Relaxed surfaces of ScInAu2 (Fm-3m)

Miller indices refer to the conventional cell with roughly a = 6.7 Å. A slab's termination, or an adsorbate's site, needn't be the most stable one. Unless it was free, the lattice is the bulk crystal's, which may come from another functional.

A (110) slab (14 Au, 7 In and 7 Sc atoms), relaxed in r2SCAN:
28
Lattice="4.7648 0 0 0 6.7384 0 0 0 29.1943" pbc="T T F"
In 0 3.369 7.298
Sc 0 0 7.536
Au 2.382 1.609 7.467
Au 2.382 5.129 7.467
Au 0 1.725 9.81
Sc 2.382 3.369 9.774
Au 0 5.014 9.81
In 2.382 0 9.885
Sc 0 0 12.191
Au 2.382 1.704 12.213
In 0 3.369 12.224
Au 2.382 5.034 12.213
In 2.382 0 14.597
Au 0 1.669 14.597
Sc 2.382 3.369 14.597
Au 0 5.07 14.597
Sc 0 0 17.004
Au 2.382 1.704 16.981
In 0 3.369 16.97
Au 2.382 5.034 16.981
In 2.382 0 19.31
Au 0 1.725 19.385
Sc 2.382 3.369 19.42
Au 0 5.014 19.385
Sc 0 0 21.659
Au 2.382 1.609 21.728
Au 2.382 5.129 21.728
In 0 3.369 21.896

A (111) slab (16 Au, 8 In and 8 Sc atoms), relaxed in r2SCAN:
32
Lattice="4.7648 0 0 0 8.2528 0 0 0 30.4617" pbc="T T F"
In 0 2.654 7.671
Au 2.382 1.326 8.415
Au 0 5.346 8.607
Sc 2.382 3.996 9.315
Sc 0 8.234 9.401
Au 2.382 6.8 9.646
Au 0 2.707 10.628
In 2.382 1.188 11.276
In 0 5.551 11.389
Au 2.382 4.056 12.175
Au 0 8.233 12.373
Sc 2.382 6.782 13.197
Sc 0 2.771 13.405
Au 2.382 1.269 14.147
Au 0 5.568 14.368
In 2.382 4.07 15.147
In 0 0.056 15.314
Au 2.382 6.812 16.094
Au 0 2.857 16.314
Sc 2.382 1.356 17.056
Sc 0 5.598 17.265
Au 2.382 4.146 18.088
Au 0 0.071 18.287
In 2.382 6.828 19.073
In 0 2.939 19.186
Au 2.382 1.419 19.833
Au 0 5.579 20.816
Sc 0 0.131 21.146
Sc 2.382 4.145 21.061
Au 2.382 7.033 21.854
Au 0 2.8 22.047
In 2.382 1.472 22.791

A (331) slab (28 Au, 14 In and 14 Sc atoms), relaxed in r2SCAN with the first 22 atoms held:
56
Lattice="9.5296 0 0 2.3824 10.3846 0 0 0 25.7213" pbc="T T F"
Au 2.382 9.291 10.928
Au 7.147 9.291 10.928
Sc 4.765 7.652 11.315
Sc 9.53 7.652 11.315
Au 2.382 6.012 11.701
Au 7.147 6.012 11.701
In 4.765 4.372 12.088
In 9.53 4.372 12.088
Au 2.382 2.733 12.474
Au 7.147 2.733 12.474
Sc 4.765 1.093 12.861
Sc 9.53 1.093 12.861
Au 4.765 9.838 13.247
Au 9.53 9.838 13.247
In 2.382 8.198 13.634
In 7.147 8.198 13.634
Au 4.765 6.559 14.02
Au 9.53 6.559 14.02
Sc 2.382 4.919 14.407
Sc 7.147 4.919 14.407
Au 4.765 3.279 14.793
Au 9.53 3.279 14.793
In 4.775 3.154 7.521
Au 2.446 1.595 8.047
Au 7.106 1.583 8.05
Sc 0.023 0.01 8.344
Sc 4.763 0.04 8.332
Au 4.773 8.791 8.633
Au 9.538 8.844 8.631
Au 4.774 5.675 8.762
In 2.338 7.118 8.894
In 7.206 7.131 8.912
Au 9.541 2.58 9.461
Au 9.536 5.474 9.46
Sc 7.01 3.947 9.683
Sc 2.533 3.953 9.687
Au 4.768 2.15 10.297
In 2.297 0.575 10.617
In 7.246 0.599 10.631
In 2.468 1.611 15.105
In 7.048 1.587 15.09
Au 9.527 0.036 15.425
Sc 4.615 8.617 16.034
Sc 9.667 8.624 16.038
Au 7.141 7.097 16.262
Au 7.136 9.99 16.26
In 9.471 5.44 16.809
In 4.809 5.453 16.827
Au 2.373 6.896 16.959
Au 7.139 3.727 17.09
Au 2.374 3.779 17.088
Sc 9.532 2.147 17.389
Sc 4.741 2.176 17.377
Au 2.318 0.591 17.674
Au 7.188 0.604 17.671
In 2.373 9.417 18.2

A (211) slab (16 Au, 8 In and 8 Sc atoms), relaxed in r2SCAN with the first 16 atoms held:
32
Lattice="4.7648 0 0 0 11.6713 0 0 0 24.5283" pbc="T T F"
Au 0 0.973 10.201
Sc 0 3.89 10.201
Au 0 6.808 10.201
In 0 9.726 10.201
Sc 2.382 0 11.576
Au 2.382 2.918 11.576
In 2.382 5.836 11.576
Au 2.382 8.753 11.576
In 0 1.945 12.952
Au 0 4.863 12.952
Sc 0 7.781 12.952
Au 0 10.699 12.952
Au 2.382 0.973 14.327
Sc 2.382 3.89 14.327
Au 2.382 6.808 14.327
In 2.382 9.726 14.327
In 0 5.862 7.417
Au 0 8.681 7.634
Sc 0 11.598 7.648
Au 0 2.909 7.66
Au 2.382 4.608 8.072
Au 2.382 10.37 8.326
In 2.382 1.712 8.618
Sc 2.382 7.508 8.746
Sc 0 0.273 15.782
In 0 6.068 15.911
Au 0 9.082 16.202
Au 0 3.173 16.456
Au 2.382 4.872 16.868
Sc 2.382 7.854 16.88
Au 2.382 10.771 16.895
In 2.382 1.919 17.111
